Relaxed structures: Mo2Ga2C

The amount of Al in Mo2Ga2C was varied, by putting it in place of one Mo atom in cells of 30 and 10 atoms. In each cell the atoms and the lattice relaxed.

Mo2Ga2C (P63/mmc), relaxed in r2SCAN+rVV10:
{"group": "P6_3/mmc", "cell": {"a": 3.025, "c": 18.013}, "sites": [["C", "2a", 0, 0, 0], ["Ga", "4f", "1/3", "2/3", 0.6821], ["Mo", "4f", "1/3", "2/3", 0.066]]}

Al substituting for Mo in Mo2Ga2C (P63/mmc), 8.33% Al, relaxed in r2SCAN:
{"group": "P31m", "cell": {"a": 5.274, "c": 17.949}, "sites": [["Al", "1a", 0, 0, 0.0692], ["C", "3c", 0, 0.6665, 0.4995], ["C", "3c", 0, 0.6709, 0.001], ["Ga", "1a", 0, 0, 0.6815], ["Ga", "1a", 0, 0, 0.8184], ["Ga", "2b", "1/3", "2/3", 0.681], ["Ga", "2b", "1/3", "2/3", 0.8177], ["Ga", "3c", 0, 0.3327, 0.3183], ["Ga", "3c", 0, 0.3461, 0.1818], ["Mo", "1a", 0, 0, 0.4336], ["Mo", "2b", "1/3", "2/3", 0.0637], ["Mo", "2b", "1/3", "2/3", 0.4341], ["Mo", "3c", 0, 0.333, 0.5651], ["Mo", "3c", 0, 0.3362, 0.9358]]}

Al substituting for Mo in Mo2Ga2C (P63/mmc), 8.33% Al, relaxed in PBEsol:
{"group": "P31m", "cell": {"a": 5.229, "c": 17.957}, "sites": [["Al", "1a", 0, 0, 0.0695], ["C", "3c", 0, 0.6666, 0.4996], ["C", "3c", 0, 0.6714, 0.0006], ["Ga", "1a", 0, 0, 0.6816], ["Ga", "1a", 0, 0, 0.8183], ["Ga", "2b", "1/3", "2/3", 0.6811], ["Ga", "2b", "1/3", "2/3", 0.8176], ["Ga", "3c", 0, 0.333, 0.3184], ["Ga", "3c", 0, 0.3475, 0.182], ["Mo", "1a", 0, 0, 0.4338], ["Mo", "2b", "1/3", "2/3", 0.0635], ["Mo", "2b", "1/3", "2/3", 0.4343], ["Mo", "3c", 0, 0.333, 0.565], ["Mo", "3c", 0, 0.3367, 0.9358]]}

Al substituting for Mo in Mo2Ga2C (P63/mmc), 8.33% Al, relaxed in r2SCAN+rVV10:
{"group": "P31m", "cell": {"a": 5.253, "c": 17.938}, "sites": [["Al", "1a", 0, 0, 0.0696], ["C", "3c", 0, 0.6666, 0.4995], ["C", "3c", 0, 0.6713, 0.001], ["Ga", "1a", 0, 0, 0.6817], ["Ga", "1a", 0, 0, 0.8182], ["Ga", "2b", "1/3", "2/3", 0.6812], ["Ga", "2b", "1/3", "2/3", 0.8175], ["Ga", "3c", 0, 0.3328, 0.3181], ["Ga", "3c", 0, 0.3454, 0.1819], ["Mo", "1a", 0, 0, 0.4333], ["Mo", "2b", "1/3", "2/3", 0.064], ["Mo", "2b", "1/3", "2/3", 0.4338], ["Mo", "3c", 0, 0.333, 0.5654], ["Mo", "3c", 0, 0.3364, 0.9355]]}

Al substituting for Mo in Mo2Ga2C (P63/mmc), 8.33% Al, relaxed in HSE06:
{"group": "P31m", "cell": {"a": 5.256, "c": 17.931}, "sites": [["Al", "1a", 0, 0, 0.9318], ["C", "3c", 0, 0.3304, 0.999], ["C", "3c", 0, 0.3333, 0.5005], ["Ga", "1a", 0, 0, 0.1812], ["Ga", "1a", 0, 0, 0.3192], ["Ga", "2b", "1/3", "2/3", 0.1819], ["Ga", "2b", "1/3", "2/3", 0.3196], ["Ga", "3c", 0, 0.6534, 0.8186], ["Ga", "3c", 0, 0.6673, 0.681], ["Mo", "1a", 0, 0, 0.5655], ["Mo", "2b", "1/3", "2/3", 0.565], ["Mo", "2b", "1/3", "2/3", 0.9373], ["Mo", "3c", 0, 0.6643, 0.0633], ["Mo", "3c", 0, 0.6669, 0.4358]]}

Al substituting for Mo in Mo2Ga2C (P63/mmc), 8.33% Al, relaxed in HISS:
{"group": "P31m", "cell": {"a": 5.238, "c": 17.815}, "sites": [["Al", "1a", 0, 0, 0.0682], ["C", "3c", 0, 0.6665, 0.4995], ["C", "3c", 0, 0.6693, 0.0012], ["Ga", "1a", 0, 0, 0.681], ["Ga", "1a", 0, 0, 0.8187], ["Ga", "2b", "1/3", "2/3", 0.6805], ["Ga", "2b", "1/3", "2/3", 0.818], ["Ga", "3c", 0, 0.3326, 0.3187], ["Ga", "3c", 0, 0.3452, 0.1814], ["Mo", "1a", 0, 0, 0.4345], ["Mo", "2b", "1/3", "2/3", 0.0628], ["Mo", "2b", "1/3", "2/3", 0.4349], ["Mo", "3c", 0, 0.3329, 0.5643], ["Mo", "3c", 0, 0.3352, 0.9366]]}

Al substituting for Mo in Mo2Ga2C (P63/mmc), 25% Al, relaxed in r2SCAN:
10
Lattice="2.9907 0 0 -1.4954 2.5901 0 0 0 18.3239" pbc="T T T"
C 0 0 0.07
Al 0 1.727 1.147
Ga 1.495 0.863 3.36
Ga 1.495 0.863 5.849
Mo 0 1.727 7.951
C 0 0 9.168
Mo 1.495 0.863 10.384
Ga 0 1.727 12.495
Ga 0 1.727 14.956
Mo 1.495 0.863 17.078

Al substituting for Mo in Mo2Ga2C (P63/mmc), 25% Al, relaxed in PBEsol:
10
Lattice="2.9683 0 0 -1.4841 2.5706 0 0 0 18.3352" pbc="T T T"
C 0 0 0.051
Al 0 1.714 1.152
Ga 1.484 0.857 3.366
Ga 1.484 0.857 5.856
Mo 0 1.714 7.963
C 0 0 9.177
Mo 1.484 0.857 10.389
Ga 0 1.714 12.504
Ga 0 1.714 14.965
Mo 1.484 0.857 17.086

Al substituting for Mo in Mo2Ga2C (P63/mmc), 25% Al, relaxed in r2SCAN+rVV10:
10
Lattice="2.9798 0 0 -1.4899 2.5806 0 0 0 18.3004" pbc="T T T"
C 0 0 0.071
Al 0 1.72 1.155
Ga 1.49 0.86 3.356
Ga 1.49 0.86 5.834
Mo 0 1.72 7.934
C 0 0 9.155
Mo 1.49 0.86 10.374
Ga 0 1.72 12.482
Ga 0 1.72 14.936
Mo 1.49 0.86 17.054

Al substituting for Mo in Mo2Ga2C (P63/mmc), 25% Al, relaxed in HSE06:
10
Lattice="2.9846 0 0 -1.4923 2.5848 0 0 0 18.2964" pbc="T T T"
C 0 0 0.058
Al 0 1.723 1.142
Ga 1.492 0.862 3.368
Ga 1.492 0.862 5.864
Mo 0 1.723 7.967
C 0 0 9.156
Mo 1.492 0.862 10.345
Ga 0 1.723 12.452
Ga 0 1.723 14.928
Mo 1.492 0.862 17.054

Al substituting for Mo in Mo2Ga2C (P63/mmc), 25% Al, relaxed in HISS:
10
Lattice="2.9747 0 0 -1.4874 2.5762 0 0 0 18.1686" pbc="T T T"
C 0 0 0.061
Al 0 1.717 1.136
Ga 1.487 0.859 3.348
Ga 1.487 0.859 5.819
Mo 0 1.717 7.91
C 0 0 9.092
Mo 1.487 0.859 10.274
Ga 0 1.717 12.366
Ga 0 1.717 14.821
Mo 1.487 0.859 16.933
